Relaxed structures from a DFT study of these cases, among others:
- the reaction Al(NMe2)* + F* + HNMe2(g) → Al(NMe2)2* + HF(g) at a top Al atom (originally bonded to 4 F and 2 O) on amorphous AlOF
- the reaction Al(NMe2)2* + F* → Al vacancy + AlF(NMe2)2(g) at a top Al atom (originally bonded to 4 F and 2 O) on amorphous AlOF
- the reaction Al* + 3 F* → Al vacancy + AlF3(g) at a top Al atom (originally bonded to 4 F and 2 O) on amorphous AlOF
- the reaction Al* + 3 F* + 2 HNMe2(g) → Al vacancy + AlF(NMe2)2(g) + 2 HF(g) at a top Al atom (originally bonded to 4 F and 2 O) on amorphous AlOF
- the vacancy left by removing a top Al atom (originally bonded to 4 F and 2 O) and 3 F on amorphous AlOF
- gaseous AlF(NMe2)2
- the reaction Al(NMe2)* + F* + Ga(NMe2)3(g) → Al(NMe2)2* + GaF(NMe2)2(g) at a top Al atom (originally bonded to 4 F and 2 O) on amorphous AlOF
- the reaction Al* + 3 F* + 2 Ga(NMe2)3(g) → Al vacancy + AlF(NMe2)2(g) + 2 GaF(NMe2)2(g) at a top Al atom (originally bonded to 4 F and 2 O) on amorphous AlOF

They can include metastable forms and reference structures, such as a clean host or a free molecule. Learned potentials proposed many of the starting structures, and made any amorphous part.

A slab (Al36C4F34H12N2O36), relaxed in r2SCAN+rVV10 with the first 50 atoms held:
124
Lattice="11.8 0 0 0 11.8 0 0 0 30" pbc="T T F"
F 10.697 7.894 6
F 9.956 0.698 6.312
F 0.081 10.541 6.388
F 7.578 2.884 6.626
F 10.168 3.12 6.922
Al 11.182 9.065 7.038
F 0.736 4.896 7.112
F 4.406 11.67 7.09
F 0.494 1.266 7.216
F 5.581 4.692 7.21
Al 8.903 1.732 7.39
Al 10.992 11.716 7.613
F 3.149 5.864 7.743
O 7.801 0.434 7.751
O 10.007 10.14 7.834
Al 11.315 3.894 7.93
F 7.989 8.231 7.868
F 2.638 10.022 7.952
Al 6.657 3.512 8.078
O 0.449 8.503 8.326
O 5.63 2.116 8.474
Al 1.987 4.706 8.517
Al 3.735 11.307 8.586
O 10.121 1.186 8.706
Al 4.669 5.369 8.722
Al 6.506 0.613 8.793
F 8.25 3.054 8.789
O 0.904 3.211 8.783
F 10.396 4.955 8.819
Al 1.187 1.349 8.881
O 0.516 11.398 8.9
O 2.969 1.115 9.017
O 3.532 3.892 8.958
O 5.281 7.063 9.12
Al 8.951 9.459 9.069
Al 6.886 7.761 9.151
Al 1.305 9.852 9.228
F 1.041 6.029 9.378
O 5.343 11.234 9.398
Al 4.187 2.355 9.492
O 6.14 4.533 9.494
Al 11.675 7.544 9.806
O 9.956 8.141 9.762
O 7.263 9.385 9.835
O 7.86 6.577 10.014
F 2.766 10.49 10.148
Al 9.255 0.782 10.188
F 3.42 5.972 10.242
F 9.342 10.8 10.253
O 7.462 0.971 10.381
F 0.782 1.408 10.598
O 0.763 8.871 10.702
Al 7.015 5.249 10.929
Al 4.467 7.23 10.913
Al 6 10.33 10.855
O 4.935 2.059 11.067
Al 9.239 7.082 11.072
O 5.021 8.891 11.137
O 10.95 6.381 11.184
Al 6.685 2.161 11.467
F 2.398 3.412 11.512
O 10.045 1.233 11.621
F 11.794 3.449 11.7
O 5.564 6.026 11.703
O 7.503 3.682 11.785
O 4.737 11.152 12.026
F 2.673 1.078 12.126
Al 1.141 2.094 12.139
F 7.345 10.446 12.133
Al 11.563 5.113 12.207
O 8.186 5.944 12.345
O 3.264 7.778 12.27
O 8.985 8.265 12.382
Al 0.582 9.386 12.367
Al 3.821 9.592 12.368
Al 4.53 1.047 12.602
O 10.848 10.207 12.738
Al 10.612 0.183 12.843
O 1.343 5.391 12.924
O 2.109 10.21 12.865
O 6.342 1.353 13.01
Al 2.762 4.121 13.11
F 10.157 4.488 13.092
Al 8.848 9.906 13.104
O 0.467 0.774 13.182
F 0.701 7.882 13.218
F 4.045 2.882 13.368
Al 8.275 4.427 13.42
Al 5.354 5.897 13.431
Al 2.318 6.845 13.456
Al 8.015 7.33 13.612
F 1.572 2.953 13.732
O 3.687 5.489 13.678
O 9.042 11.65 13.677
Al 1.906 11.667 13.871
F 6.453 4.645 13.965
F 4.76 9.469 13.979
F 3.576 0.455 14.148
Al 7.664 0.917 14.089
H 10.648 6.651 14.095
O 6.219 7.259 14.064
H 10.466 2.414 14.249
O 7.871 9.069 14.383
N 8.38 2.704 14.576
Al 6.175 8.87 14.847
N 8.74 6.047 14.856
C 10.17 6.392 15.043
F 2.403 7.38 15.029
C 9.771 2.535 15.079
F 6.916 0.058 15.316
F 1.369 11.295 15.387
H 6.468 2.885 15.529
H 10.74 5.584 15.512
H 10.089 3.413 15.648
H 9.852 1.667 15.742
H 10.271 7.278 15.68
C 7.521 2.886 15.803
H 7.074 5.854 16.169
C 8.118 6.161 16.195
H 7.755 3.82 16.303
F 5.832 8.897 16.448
H 7.693 2.07 16.508
H 8.154 7.194 16.56
H 8.649 5.545 16.927

A slab (Al36C4F34H12N2O36), relaxed in r2SCAN+rVV10 with the first 50 atoms held:
124
Lattice="11.8 0 0 0 11.8 0 0 0 30" pbc="T T F"
F 10.697 7.894 6
F 9.956 0.698 6.312
F 0.081 10.541 6.388
F 7.578 2.884 6.626
F 10.168 3.12 6.922
Al 11.182 9.065 7.038
F 0.736 4.896 7.112
F 4.406 11.67 7.09
F 0.494 1.266 7.216
F 5.581 4.692 7.21
Al 8.903 1.732 7.39
Al 10.992 11.716 7.613
F 3.149 5.864 7.743
O 7.801 0.434 7.751
O 10.007 10.14 7.834
Al 11.315 3.894 7.93
F 7.989 8.231 7.868
F 2.638 10.022 7.952
Al 6.657 3.512 8.078
O 0.449 8.503 8.326
O 5.63 2.116 8.474
Al 1.987 4.706 8.517
Al 3.735 11.307 8.586
O 10.121 1.186 8.706
Al 4.669 5.369 8.722
Al 6.506 0.613 8.793
F 8.25 3.054 8.789
O 0.904 3.211 8.783
F 10.396 4.955 8.819
Al 1.187 1.349 8.881
O 0.516 11.398 8.9
O 2.969 1.115 9.017
O 3.532 3.892 8.958
O 5.281 7.063 9.12
Al 8.951 9.459 9.069
Al 6.886 7.761 9.151
Al 1.305 9.852 9.228
F 1.041 6.029 9.378
O 5.343 11.234 9.398
Al 4.187 2.355 9.492
O 6.14 4.533 9.494
Al 11.675 7.544 9.806
O 9.956 8.141 9.762
O 7.263 9.385 9.835
O 7.86 6.577 10.014
F 2.766 10.49 10.148
Al 9.255 0.782 10.188
F 3.42 5.972 10.242
F 9.342 10.8 10.253
O 7.462 0.971 10.381
F 0.781 1.408 10.597
O 0.763 8.87 10.702
Al 7.015 5.249 10.928
Al 4.467 7.23 10.914
Al 6 10.33 10.855
O 4.936 2.058 11.067
Al 9.239 7.083 11.072
O 5.02 8.89 11.137
O 10.951 6.381 11.183
Al 6.685 2.161 11.467
F 2.396 3.41 11.511
O 10.046 1.233 11.621
F 11.792 3.446 11.703
O 5.564 6.026 11.703
O 7.505 3.683 11.785
O 4.737 11.152 12.027
F 2.673 1.078 12.125
Al 1.141 2.091 12.139
F 7.343 10.447 12.132
Al 11.564 5.113 12.205
O 8.184 5.946 12.346
O 3.264 7.777 12.27
O 8.982 8.265 12.382
Al 0.581 9.385 12.368
Al 3.82 9.592 12.368
Al 4.53 1.048 12.602
O 10.847 10.206 12.738
Al 10.612 0.181 12.842
O 1.344 5.39 12.921
O 2.108 10.208 12.866
O 6.343 1.354 13.011
Al 2.761 4.118 13.107
F 10.158 4.499 13.092
Al 8.845 9.907 13.104
O 0.468 0.771 13.181
F 0.7 7.88 13.218
F 4.044 2.879 13.366
Al 8.276 4.429 13.421
Al 5.353 5.894 13.431
Al 2.319 6.843 13.454
Al 8.012 7.331 13.612
F 1.572 2.952 13.732
O 3.687 5.486 13.675
O 9.039 11.65 13.676
Al 1.905 11.665 13.872
F 6.453 4.641 13.966
F 4.757 9.468 13.98
F 3.573 0.453 14.149
Al 7.666 0.923 14.091
H 10.648 6.647 14.11
O 6.216 7.258 14.064
H 10.472 2.41 14.199
O 7.867 9.071 14.381
N 8.395 2.707 14.573
Al 6.172 8.868 14.847
N 8.735 6.051 14.86
C 9.796 2.529 15.045
F 2.403 7.375 15.029
C 10.163 6.397 15.056
F 6.923 0.08 15.329
F 1.367 11.293 15.388
H 10.728 5.591 15.534
H 6.509 2.924 15.57
H 10.132 3.405 15.61
H 9.888 1.659 15.703
H 10.259 7.286 15.689
C 7.568 2.895 15.819
H 7.065 5.843 16.167
C 8.102 6.169 16.194
H 7.839 3.817 16.325
H 7.736 2.067 16.511
H 8.119 7.207 16.547
F 5.837 8.905 16.451
H 8.642 5.573 16.936

A slab (Al36C4F34H12N2O36), relaxed in r2SCAN+rVV10 with the first 50 atoms held:
124
Lattice="11.8 0 0 0 11.8 0 0 0 30" pbc="T T F"
F 10.697 7.894 6
F 9.956 0.698 6.312
F 0.081 10.541 6.388
F 7.578 2.884 6.626
F 10.168 3.12 6.922
Al 11.182 9.065 7.038
F 0.736 4.896 7.112
F 4.406 11.67 7.09
F 0.494 1.266 7.216
F 5.581 4.692 7.21
Al 8.903 1.732 7.39
Al 10.992 11.716 7.613
F 3.149 5.864 7.743
O 7.801 0.434 7.751
O 10.007 10.14 7.834
Al 11.315 3.894 7.93
F 7.989 8.231 7.868
F 2.638 10.022 7.952
Al 6.657 3.512 8.078
O 0.449 8.503 8.326
O 5.63 2.116 8.474
Al 1.987 4.706 8.517
Al 3.735 11.307 8.586
O 10.121 1.186 8.706
Al 4.669 5.369 8.722
Al 6.506 0.613 8.793
F 8.25 3.054 8.789
O 0.904 3.211 8.783
F 10.396 4.955 8.819
Al 1.187 1.349 8.881
O 0.516 11.398 8.9
O 2.969 1.115 9.017
O 3.532 3.892 8.958
O 5.281 7.063 9.12
Al 8.951 9.459 9.069
Al 6.886 7.761 9.151
Al 1.305 9.852 9.228
F 1.041 6.029 9.378
O 5.343 11.234 9.398
Al 4.187 2.355 9.492
O 6.14 4.533 9.494
Al 11.675 7.544 9.806
O 9.956 8.141 9.762
O 7.263 9.385 9.835
O 7.86 6.577 10.014
F 2.766 10.49 10.148
Al 9.255 0.782 10.188
F 3.42 5.972 10.242
F 9.342 10.8 10.253
O 7.462 0.971 10.381
F 0.766 1.401 10.595
O 0.77 8.872 10.707
Al 5.945 10.308 10.816
Al 7.02 5.241 10.932
Al 4.47 7.211 10.916
O 4.949 2.045 11.057
O 10.999 6.377 11.145
Al 9.266 7.038 11.062
O 5.016 8.869 11.139
Al 6.697 2.163 11.493
F 2.448 3.397 11.494
O 10.035 1.147 11.653
F 0.04 3.433 11.686
O 5.579 6.033 11.705
O 7.493 3.684 11.761
F 2.687 1.063 12.05
O 4.708 11.122 12.04
Al 1.171 2.076 12.134
Al 11.642 5.117 12.161
F 7.19 10.548 12.186
O 8.228 5.931 12.32
O 3.261 7.75 12.268
O 9.139 8.196 12.421
Al 0.707 9.312 12.392
Al 3.856 9.54 12.428
Al 4.473 1.038 12.554
Al 10.628 0.167 12.903
O 1.417 5.361 12.896
O 2.165 10.175 12.913
O 11.032 10.156 12.931
O 6.313 1.245 12.989
F 10.244 4.572 13.031
Al 2.828 4.102 13.091
O 0.5 0.749 13.182
F 0.731 7.808 13.227
F 4.089 2.837 13.344
Al 8.365 4.409 13.425
Al 5.421 5.941 13.446
Al 9.339 9.631 13.4
Al 2.377 6.793 13.478
Al 7.335 11.765 13.521
F 1.633 2.929 13.712
O 3.754 5.47 13.683
Al 8.103 7.247 13.651
O 9.051 11.405 13.671
F 6.492 4.665 13.948
Al 1.883 11.614 13.922
O 6.317 7.327 14.012
F 4.739 9.32 13.991
F 3.521 0.463 14.139
H 10.697 2.684 14.154
H 10.724 6.614 14.259
N 8.604 2.83 14.402
O 8.146 8.913 14.51
F 6.507 10.866 14.736
Al 6.334 8.966 14.847
C 9.923 2.475 14.89
N 8.784 5.937 14.851
F 2.416 7.336 15.047
H 6.616 2.642 15.109
C 10.197 6.251 15.145
H 9.973 1.404 15.157
C 7.636 2.398 15.395
F 1.317 11.221 15.419
H 10.74 5.383 15.532
H 7.686 1.299 15.563
H 10.209 3 15.818
H 10.265 7.046 15.897
H 7.072 5.502 16.038
C 8.111 5.798 16.157
H 7.824 2.819 16.396
F 5.976 8.798 16.443
H 8.133 6.737 16.72
H 8.614 5.032 16.757

A slab (Al36C4F34H12N2O36), relaxed in r2SCAN+rVV10 with the first 50 atoms held:
124
Lattice="11.8 0 0 0 11.8 0 0 0 30" pbc="T T F"
F 10.697 7.894 6
F 9.956 0.698 6.312
F 0.081 10.541 6.388
F 7.578 2.884 6.626
F 10.168 3.12 6.922
Al 11.182 9.065 7.038
F 0.736 4.896 7.112
F 4.406 11.67 7.09
F 0.494 1.266 7.216
F 5.581 4.692 7.21
Al 8.903 1.732 7.39
Al 10.992 11.716 7.613
F 3.149 5.864 7.743
O 7.801 0.434 7.751
O 10.007 10.14 7.834
Al 11.315 3.894 7.93
F 7.989 8.231 7.868
F 2.638 10.022 7.952
Al 6.657 3.512 8.078
O 0.449 8.503 8.326
O 5.63 2.116 8.474
Al 1.987 4.706 8.517
Al 3.735 11.307 8.586
O 10.121 1.186 8.706
Al 4.669 5.369 8.722
Al 6.506 0.613 8.793
F 8.25 3.054 8.789
O 0.904 3.211 8.783
F 10.396 4.955 8.819
Al 1.187 1.349 8.881
O 0.516 11.398 8.9
O 2.969 1.115 9.017
O 3.532 3.892 8.958
O 5.281 7.063 9.12
Al 8.951 9.459 9.069
Al 6.886 7.761 9.151
Al 1.305 9.852 9.228
F 1.041 6.029 9.378
O 5.343 11.234 9.398
Al 4.187 2.355 9.492
O 6.14 4.533 9.494
Al 11.675 7.544 9.806
O 9.956 8.141 9.762
O 7.263 9.385 9.835
O 7.86 6.577 10.014
F 2.766 10.49 10.148
Al 9.255 0.782 10.188
F 3.42 5.972 10.242
F 9.342 10.8 10.253
O 7.462 0.971 10.381
F 0.781 1.408 10.597
O 0.764 8.87 10.702
Al 7.016 5.248 10.928
Al 4.467 7.23 10.914
Al 6 10.33 10.855
O 4.936 2.059 11.067
Al 9.239 7.082 11.072
O 5.02 8.89 11.137
O 10.951 6.381 11.184
Al 6.685 2.161 11.467
F 2.398 3.414 11.512
O 10.046 1.233 11.621
F 11.794 3.447 11.704
O 5.564 6.024 11.703
O 7.504 3.682 11.786
O 4.736 11.152 12.027
F 2.676 1.081 12.119
Al 1.143 2.092 12.138
F 7.343 10.446 12.132
Al 11.565 5.113 12.206
O 8.186 5.945 12.345
O 3.264 7.777 12.27
O 8.983 8.265 12.382
Al 0.581 9.385 12.367
Al 3.82 9.592 12.368
Al 4.528 1.048 12.6
O 10.849 10.207 12.738
Al 10.612 0.181 12.842
O 1.344 5.391 12.924
O 2.108 10.208 12.866
O 6.342 1.353 13.011
Al 2.762 4.12 13.11
F 10.158 4.495 13.091
Al 8.844 9.907 13.104
O 0.469 0.772 13.181
F 0.7 7.88 13.218
F 4.045 2.88 13.366
Al 8.276 4.429 13.421
Al 5.354 5.894 13.431
Al 2.319 6.844 13.457
Al 8.013 7.33 13.611
F 1.573 2.951 13.732
O 3.688 5.487 13.679
O 9.04 11.649 13.676
Al 1.902 11.661 13.876
F 6.454 4.641 13.966
F 4.758 9.468 13.98
F 3.568 0.455 14.148
Al 7.665 0.921 14.09
H 10.647 6.65 14.101
O 6.218 7.256 14.063
H 10.47 2.411 14.21
O 7.867 9.07 14.382
N 8.391 2.705 14.574
Al 6.171 8.866 14.847
N 8.737 6.048 14.857
C 10.166 6.396 15.048
F 2.404 7.38 15.029
C 9.79 2.528 15.053
F 6.92 0.072 15.325
F 1.362 11.286 15.39
H 10.734 5.591 15.524
H 6.499 2.916 15.56
H 10.121 3.402 15.622
H 9.879 1.656 15.709
H 10.262 7.285 15.681
C 7.557 2.89 15.816
H 7.07 5.843 16.169
C 8.109 6.164 16.193
H 7.822 3.812 16.324
F 5.829 8.892 16.448
H 7.722 2.061 16.508
H 8.133 7.2 16.55
H 8.647 5.561 16.932

A slab (Al36C4F34H12N2O36), relaxed in r2SCAN+rVV10 with the first 50 atoms held:
124
Lattice="11.8 0 0 0 11.8 0 0 0 30" pbc="T T F"
F 10.697 7.894 6
F 9.956 0.698 6.312
F 0.081 10.541 6.388
F 7.578 2.884 6.626
F 10.168 3.12 6.922
Al 11.182 9.065 7.038
F 0.736 4.896 7.112
F 4.406 11.67 7.09
F 0.494 1.266 7.216
F 5.581 4.692 7.21
Al 8.903 1.732 7.39
Al 10.992 11.716 7.613
F 3.149 5.864 7.743
O 7.801 0.434 7.751
O 10.007 10.14 7.834
Al 11.315 3.894 7.93
F 7.989 8.231 7.868
F 2.638 10.022 7.952
Al 6.657 3.512 8.078
O 0.449 8.503 8.326
O 5.63 2.116 8.474
Al 1.987 4.706 8.517
Al 3.735 11.307 8.586
O 10.121 1.186 8.706
Al 4.669 5.369 8.722
Al 6.506 0.613 8.793
F 8.25 3.054 8.789
O 0.904 3.211 8.783
F 10.396 4.955 8.819
Al 1.187 1.349 8.881
O 0.516 11.398 8.9
O 2.969 1.115 9.017
O 3.532 3.892 8.958
O 5.281 7.063 9.12
Al 8.951 9.459 9.069
Al 6.886 7.761 9.151
Al 1.305 9.852 9.228
F 1.041 6.029 9.378
O 5.343 11.234 9.398
Al 4.187 2.355 9.492
O 6.14 4.533 9.494
Al 11.675 7.544 9.806
O 9.956 8.141 9.762
O 7.263 9.385 9.835
O 7.86 6.577 10.014
F 2.766 10.49 10.148
Al 9.255 0.782 10.188
F 3.42 5.972 10.242
F 9.342 10.8 10.253
O 7.462 0.971 10.381
F 0.766 1.401 10.595
O 0.77 8.872 10.707
Al 5.945 10.308 10.816
Al 7.02 5.241 10.932
Al 4.471 7.211 10.917
O 4.949 2.045 11.057
O 10.999 6.377 11.146
Al 9.266 7.038 11.062
O 5.016 8.869 11.139
Al 6.697 2.163 11.493
F 2.448 3.396 11.494
O 10.035 1.147 11.653
F 0.04 3.433 11.686
O 5.579 6.033 11.705
O 7.493 3.684 11.761
F 2.687 1.063 12.049
O 4.708 11.122 12.04
Al 1.171 2.076 12.134
Al 11.642 5.117 12.161
F 7.191 10.549 12.186
O 8.228 5.931 12.32
O 3.261 7.75 12.269
O 9.138 8.196 12.42
Al 0.708 9.312 12.392
Al 3.857 9.539 12.428
Al 4.473 1.038 12.554
Al 10.628 0.167 12.903
O 1.417 5.361 12.895
O 2.165 10.175 12.913
O 11.033 10.156 12.931
O 6.313 1.245 12.99
F 10.244 4.571 13.032
Al 2.827 4.102 13.091
O 0.501 0.749 13.182
F 0.731 7.808 13.227
F 4.089 2.837 13.344
Al 8.365 4.408 13.424
Al 5.421 5.941 13.446
Al 9.34 9.631 13.4
Al 2.377 6.792 13.478
Al 7.337 11.766 13.521
F 1.633 2.928 13.712
O 3.754 5.47 13.682
Al 8.103 7.246 13.651
O 9.052 11.405 13.672
F 6.492 4.665 13.948
Al 1.883 11.614 13.922
O 6.317 7.327 14.012
F 4.739 9.321 13.992
F 3.521 0.462 14.139
H 10.693 2.671 14.144
H 10.724 6.614 14.258
N 8.602 2.826 14.399
O 8.147 8.912 14.51
F 6.509 10.867 14.735
Al 6.335 8.967 14.847
C 9.921 2.473 14.886
N 8.783 5.937 14.851
F 2.417 7.335 15.047
H 6.615 2.642 15.111
C 10.197 6.253 15.145
H 9.97 1.405 15.165
C 7.635 2.4 15.397
F 1.317 11.222 15.42
H 10.741 5.385 15.532
H 7.687 1.302 15.571
H 10.215 3.008 15.807
H 10.264 7.049 15.895
H 7.072 5.501 16.039
C 8.111 5.799 16.158
H 7.825 2.827 16.396
F 5.979 8.801 16.444
H 8.131 6.74 16.718
H 8.616 5.037 16.76
